Relaxed structures: Zr5S8

In Zr5S8, one S atom in 32 (4-fold site) was replaced by Cl or Te. All runs used one cell of 52 atoms, in which the atoms and the lattice relaxed.

Zr5S8 (R-3m), relaxed in HSE06:
{"group": "R-3m", "cell": {"a": 7.236, "c": 17.925}, "sites": [["S", "6c", 0, 0, 0.2474], ["S", "18h", 0.004, 0.502, 0.2523], ["Zr", "3a", 0, 0, 0], ["Zr", "3b", 0, 0, 0.5], ["Zr", "9d", 0, 0.5, 0.5]]}

Zr5S8 (R-3m), relaxed in HISS:
{"group": "R-3m", "cell": {"a": 7.247, "c": 17.817}, "sites": [["S", "6c", 0, 0, 0.2473], ["S", "18h", 0.0033, 0.5017, 0.252], ["Zr", "3a", 0, 0, 0], ["Zr", "3b", 0, 0, 0.5], ["Zr", "9d", 0, 0.5, 0.5]]}

Cl substituting for S (4-fold site) in Zr5S8 (R-3m), 1 in 32, relaxed in r2SCAN (doubtful: the cells may differ in a second way, such as a distortion that only some of them made, so their differences needn't come from the stated change):
52
Lattice="-7.2867 -4.219 6.0076 -7.3263 4.2298 -6.0477 -0.0105 -8.42 -6.0076" pbc="T T T"
S -9.159 -5.241 -10.521
S -5.517 -5.241 -10.511
S -7.338 -2.087 -10.521
S -7.333 -4.192 -7.609
S -5.513 -7.352 -7.527
S -12.79 -7.33 -7.483
S -3.687 -4.188 -7.527
S -7.345 2.103 -7.483
S -1.883 -7.339 -7.437
Zr -7.302 -8.421 -5.855
Zr -3.655 -2.105 -5.855
Zr -10.914 -2.125 -5.792
S -9.067 -3.191 -4.678
S -10.957 -6.338 -4.487
S -7.283 -6.249 -4.51
S -5.527 -3.207 -4.51
S -7.287 0.019 -4.487
S -3.65 -6.319 -4.448
Zr -5.505 -7.553 -3.152
Zr -3.508 -4.095 -3.152
Zr -10.884 -4.154 -3.11
Zr -9.141 -1.136 -3.11
Zr -3.819 -10.515 -2.996
Zr -9.096 -7.364 -3.043
Zr -12.774 -7.319 -3.011
Zr -1.865 -7.349 -2.959
Zr -7.531 -4.078 -3.05
Zr -0.101 -4.074 -2.996
Zr -5.468 -1.08 -3.043
Zr -12.779 -1.048 -3.025
Zr -7.345 2.083 -3.011
S -7.291 -8.407 -1.574
Cl -5.456 -5.276 -1.553
S -12.762 -5.242 -1.552
S -10.959 -2.099 -1.588
S -3.662 -2.121 -1.574
S -9.138 1.034 -1.552
S -3.689 -8.389 -1.483
S -9.159 -5.271 -1.486
S -1.876 -5.25 -1.483
S -7.312 -2.072 -1.486
S -9.004 -7.309 1.376
S -10.935 -4.169 1.446
S -5.469 -1.187 1.376
S -9.154 -1.085 1.446
S -5.512 -7.394 1.497
S -3.649 -4.169 1.497
S -7.275 -4.226 1.552
Zr -9.111 -5.238 2.999
Zr -10.829 -2.174 2.995
Zr -7.316 -2.129 2.999
Zr -7.302 -4.21 5.857

Cl substituting for S (4-fold site) in Zr5S8 (R-3m), 1 in 32, relaxed in PBEsol:
52
Lattice="-7.1515 -4.14 5.9294 -7.1884 4.1502 -5.9668 -0.0096 -8.2634 -5.9294" pbc="T T T"
S -7.195 -4.115 -7.466
S -12.539 -7.193 -7.371
S -9.009 -7.22 -7.399
S -5.379 -7.206 -7.381
S -10.803 -4.12 -7.389
S -3.61 -4.142 -7.381
S -8.994 -0.988 -7.389
S -5.413 -0.992 -7.399
S -7.201 2.052 -7.371
S -1.861 -7.194 -7.333
Zr -7.179 -8.263 -5.885
Zr -3.595 -2.055 -5.885
Zr -10.701 -2.091 -5.787
S -8.896 -3.133 -4.603
S -10.752 -6.203 -4.455
S -7.149 -6.137 -4.49
S -5.421 -3.143 -4.49
S -7.165 0.009 -4.455
S -3.596 -6.193 -4.431
Zr -5.387 -7.39 -3.082
Zr -3.454 -4.043 -3.082
Zr -3.649 -10.326 -2.952
Zr -12.547 -7.205 -2.987
Zr -8.944 -7.223 -2.988
Zr -10.719 -4.097 -3.021
Zr -0.043 -4.08 -2.952
Zr -7.339 -4.032 -3.01
Zr -8.972 -1.072 -3.021
Zr -12.552 -1.022 -2.993
Zr -5.377 -1.047 -2.988
Zr -7.195 2.065 -2.987
Zr -1.82 -7.218 -2.944
S -7.152 -8.25 -1.516
Cl -5.376 -5.165 -1.494
S -10.766 -2.053 -1.521
S -3.592 -2.084 -1.516
S -8.943 -5.146 -1.431
S -7.176 -2.086 -1.431
S -5.415 -7.261 1.438
S -8.841 -7.201 1.351
S -10.745 -4.078 1.406
S -3.58 -4.084 1.438
S -9.002 -1.059 1.406
S -5.345 -1.147 1.351
S -12.524 -1.038 1.417
S -7.16 -10.302 1.455
S -7.147 -4.143 1.486
S -1.819 -1.052 1.455
Zr -8.946 -5.145 2.96
Zr -10.714 -2.083 2.954
Zr -7.178 -2.084 2.96
Zr -7.166 -4.132 5.888

Cl substituting for S (4-fold site) in Zr5S8 (R-3m), 1 in 32, relaxed in HSE06 (doubtful: the cells may differ in a second way, such as a distortion that only some of them made, so their differences needn't come from the stated change):
52
Lattice="-7.2545 -4.2066 6.0108 -7.2945 4.2115 -6.0557 -0.0157 -8.3859 -6.0108" pbc="T T T"
S -9.125 -5.216 -10.517
S -5.505 -5.217 -10.504
S -7.315 -2.082 -10.517
S -7.309 -4.175 -7.627
S -12.74 -7.296 -7.482
S -5.5 -7.321 -7.538
S -3.68 -4.169 -7.538
S -7.322 2.089 -7.482
S -1.883 -7.308 -7.438
Zr -7.272 -8.387 -5.806
Zr -10.87 -2.119 -5.753
Zr -3.643 -2.101 -5.806
S -9.018 -3.188 -4.698
S -10.916 -6.332 -4.498
S -3.625 -6.302 -4.453
S -7.249 -6.211 -4.499
S -5.516 -3.21 -4.499
S -7.244 0.027 -4.498
Zr -5.495 -7.541 -3.171
Zr -3.487 -4.064 -3.171
Zr -9.05 -7.351 -3.059
Zr -10.816 -4.133 -3.145
Zr -9.099 -1.159 -3.145
Zr -5.429 -1.08 -3.059
Zr -3.851 -10.477 -3
Zr -12.707 -7.282 -3.005
Zr -1.866 -7.318 -2.958
Zr -7.528 -4.049 -3.047
Zr -0.123 -4.019 -3
Zr -12.723 -1.049 -3.015
Zr -7.317 2.053 -3.005
S -7.262 -8.379 -1.58
Cl -5.42 -5.266 -1.579
S -12.699 -5.223 -1.571
S -10.903 -2.1 -1.604
S -3.645 -2.114 -1.58
S -9.097 1.017 -1.571
S -3.677 -8.345 -1.497
S -9.149 -5.265 -1.5
S -1.882 -5.236 -1.497
S -7.285 -2.037 -1.5
S -8.953 -7.268 1.368
S -10.875 -4.149 1.442
S -5.453 -1.205 1.368
S -9.115 -1.1 1.442
S -5.495 -7.371 1.511
S -3.634 -4.148 1.511
S -7.239 -4.216 1.562
Zr -9.07 -5.217 3
Zr -10.764 -2.181 2.995
Zr -7.287 -2.129 3
Zr -7.266 -4.2 5.822

Cl substituting for S (4-fold site) in Zr5S8 (R-3m), 1 in 32, relaxed in HISS (doubtful: the cells may differ in a second way, such as a distortion that only some of them made, so their differences needn't come from the stated change):
52
Lattice="-7.2626 -4.2108 5.9821 -7.2988 4.214 -6.0233 -0.0153 -8.395 -5.9821" pbc="T T T"
S -9.126 -5.222 -10.46
S -7.319 -2.091 -10.46
S -5.513 -5.221 -10.445
S -7.314 -4.181 -7.593
S -5.509 -7.327 -7.505
S -3.687 -4.171 -7.505
S -12.748 -7.303 -7.442
S -1.882 -7.317 -7.403
S -7.327 2.086 -7.442
Zr -7.275 -8.399 -5.764
Zr -3.642 -2.106 -5.764
Zr -10.878 -2.123 -5.713
S -9.029 -3.191 -4.672
S -10.927 -6.344 -4.472
S -7.26 -6.219 -4.466
S -5.522 -3.209 -4.466
S -7.247 0.029 -4.472
S -3.623 -6.312 -4.435
Zr -5.498 -7.545 -3.16
Zr -3.493 -4.072 -3.16
Zr -10.824 -4.137 -3.133
Zr -9.107 -1.163 -3.133
Zr -3.864 -10.483 -2.987
Zr -9.059 -7.369 -3.044
Zr -12.719 -7.292 -2.99
Zr -1.865 -7.327 -2.951
Zr -7.545 -4.048 -3.033
Zr -0.131 -4.018 -2.987
Zr -5.425 -1.076 -3.044
Zr -12.739 -1.049 -2.984
Zr -7.323 2.055 -2.99
S -7.267 -8.393 -1.575
Cl -5.421 -5.274 -1.576
S -12.709 -5.237 -1.568
S -10.908 -2.106 -1.596
S -3.643 -2.115 -1.575
S -9.097 1.019 -1.568
S -3.675 -8.346 -1.496
S -9.164 -5.277 -1.499
S -1.888 -5.25 -1.496
S -7.29 -2.031 -1.499
S -8.963 -7.275 1.366
S -10.882 -4.157 1.44
S -5.459 -1.206 1.366
S -9.119 -1.103 1.44
S -5.501 -7.375 1.513
S -3.641 -4.154 1.513
S -7.244 -4.221 1.561
Zr -9.075 -5.224 2.991
Zr -10.765 -2.189 2.983
Zr -7.291 -2.134 2.991
Zr -7.273 -4.205 5.774

Te substituting for S (4-fold site) in Zr5S8 (R-3m), 1 in 32, relaxed in r2SCAN (doubtful: the cells may differ in a second way, such as a distortion that only some of them made, so their differences needn't come from the stated change):
52
Lattice="-7.2582 -4.2277 6.0107 -7.4007 4.2728 -6.1506 -0.0322 -8.3996 -6.0107" pbc="T T T"
Zr -7.42 -4.134 -11.999
Zr -9.199 -3.107 -9.212
Zr -3.858 -6.191 -9.11
S -7.428 -4.13 -7.697
S -9.241 -7.296 -7.555
S -5.544 -7.252 -7.553
S -3.782 -4.2 -7.553
S -5.592 -0.976 -7.555
S -1.897 -7.323 -7.541
Zr -10.966 -2.087 -5.931
S -12.846 -3.167 -4.659
S -9.143 -3.14 -4.707
S -10.97 0.082 -4.659
S -10.986 -6.294 -4.553
S -7.331 -6.311 -4.579
S -5.49 -3.123 -4.579
S -7.333 0.033 -4.553
S -3.664 -6.303 -4.484
Zr -5.498 -7.393 -3.093
Zr -12.833 -7.319 -3.115
Zr -14.549 -4.231 -3.123
Zr -11.004 -4.167 -3.119
Zr -3.637 -4.169 -3.093
Zr -7.518 -4.078 -3.148
Zr -12.8 -1.028 -3.149
Zr -9.183 -1.014 -3.119
Zr -10.901 2.088 -3.123
Zr -7.368 2.145 -3.115
Zr -7.333 -10.503 -3.025
Zr -9.214 -7.327 -3.046
Zr -5.552 -0.984 -3.046
Zr -1.861 -1.025 -3.025
S -11.023 -2.054 -1.664
S -7.352 -8.39 -1.62
S -9.175 -5.172 -1.567
S -7.399 -2.095 -1.567
S -3.701 -2.065 -1.62
S -5.505 -11.553 -1.506
S -3.679 -8.395 -1.533
S -1.86 -5.244 -1.533
S -0.037 -2.083 -1.506
Te -5.666 -5.147 -1.269
Zr -10.992 -6.285 -0.236
Zr -7.344 0.035 -0.236
S -12.781 -1.039 1.329
S -10.926 -4.21 1.439
S -9.107 -1.06 1.439
S -7.226 -10.487 1.462
S -9.086 -7.339 1.451
S -5.478 -1.089 1.451
S -1.821 -1.126 1.462
S -7.269 -4.222 1.577

Te substituting for S (4-fold site) in Zr5S8 (R-3m), 1 in 32, relaxed in PBEsol:
52
Lattice="-7.1299 -4.1554 5.9454 -7.2345 4.1769 -6.0573 -0.0338 -8.2524 -5.9454" pbc="T T T"
Zr -7.271 -4.074 -11.992
S -7.254 -4.084 -7.555
S -12.6 -7.15 -7.48
S -9.057 -7.186 -7.46
S -10.848 -4.117 -7.508
S -9.022 -0.954 -7.508
S -5.469 -0.971 -7.46
S -7.271 2.08 -7.48
S -5.419 -7.167 -7.45
S -1.884 -7.184 -7.394
S -3.666 -4.131 -7.45
Zr -10.713 -2.087 -5.946
S -8.933 -3.114 -4.65
S -7.189 -6.16 -4.581
S -12.602 -3.1 -4.59
S -5.423 -3.102 -4.581
S -10.78 0.056 -4.59
S -10.785 -6.191 -4.532
S -3.597 -6.195 -4.457
S -7.195 0.028 -4.532
Zr -12.582 -7.211 -3.067
Zr -9.003 -7.226 -3.052
Zr -14.371 -4.103 -3.078
Zr -10.779 -4.113 -3.071
Zr -7.286 -4.065 -3.118
Zr -8.992 -1.017 -3.071
Zr -5.407 -0.998 -3.052
Zr -10.796 2.09 -3.078
Zr -7.21 2.093 -3.067
Zr -7.192 -10.323 -2.994
Zr -5.403 -7.258 -3.037
Zr -1.805 -7.23 -2.98
Zr -3.58 -4.1 -3.037
Zr -12.57 -1.014 -3.031
Zr -1.82 -1.018 -2.994
S -7.217 -8.246 -1.558
S -10.776 -2.05 -1.587
S -3.631 -2.035 -1.558
S -8.981 -5.125 -1.527
S -7.216 -2.067 -1.527
Te -5.596 -5.041 -1.172
Zr -10.757 -6.193 -0.067
Zr -7.179 0.005 -0.067
S -12.518 -1.045 1.334
S -7.136 -10.307 1.438
S -8.895 -7.243 1.385
S -10.719 -4.097 1.372
S -8.975 -1.076 1.372
S -5.338 -1.083 1.385
S -1.806 -1.075 1.438
S -7.122 -4.16 1.527
Zr -10.75 -2.065 2.909

Te substituting for S (4-fold site) in Zr5S8 (R-3m), 1 in 32, relaxed in HSE06 (doubtful: the cells may differ in a second way, such as a distortion that only some of them made, so their differences needn't come from the stated change):
52
Lattice="-7.2246 -4.2117 6.0035 -7.387 4.2649 -6.1623 -0.0351 -8.3625 -6.0035" pbc="T T T"
Zr -7.423 -4.097 -11.931
Zr -9.145 -3.103 -9.272
Zr -3.889 -6.137 -9.117
S -7.423 -4.097 -7.709
S -9.217 -7.255 -7.553
S -5.527 -7.179 -7.551
S -3.806 -4.198 -7.551
S -5.585 -0.965 -7.553
S -1.904 -7.284 -7.543
Zr -10.96 -2.055 -5.883
S -14.552 -6.159 -4.704
S -12.814 -3.18 -4.681
S -9.118 -3.119 -4.724
S -10.913 0.113 -4.681
S -9.202 3.107 -4.704
S -10.938 -6.267 -4.552
S -7.304 -6.306 -4.55
S -5.45 -3.095 -4.55
S -7.301 0.032 -4.552
S -9.09 -9.399 -4.545
S -3.654 -6.273 -4.484
S -3.665 -0.002 -4.545
Zr -7.52 -4.041 -3.15
Zr -12.727 -1.035 -3.228
Zr -5.478 -7.362 -3.087
Zr -12.791 -7.284 -3.125
Zr -14.469 -4.223 -3.134
Zr -10.972 -4.142 -3.131
Zr -3.622 -4.149 -3.087
Zr -9.159 -1.001 -3.131
Zr -10.837 2.068 -3.134
Zr -7.347 2.145 -3.125
Zr -7.31 -10.456 -3.026
Zr -9.217 -7.265 -2.995
Zr -5.577 -0.96 -2.995
Zr -1.859 -1.016 -3.026
S -11.004 -2.03 -1.687
S -7.326 -8.356 -1.615
S -3.663 -8.34 -1.557
S -1.869 -5.232 -1.557
S -9.14 -5.103 -1.568
S -7.41 -2.107 -1.568
S -3.686 -2.051 -1.615
Te -5.649 -5.122 -1.278
Zr -10.94 -6.26 -0.328
Zr -7.308 0.03 -0.328
S -12.737 -1.029 1.302
S -9.047 -7.308 1.453
S -5.454 -1.085 1.453
S -7.247 -4.199 1.561
S -7.263 -6.261 4.466
S -5.469 -3.154 4.466
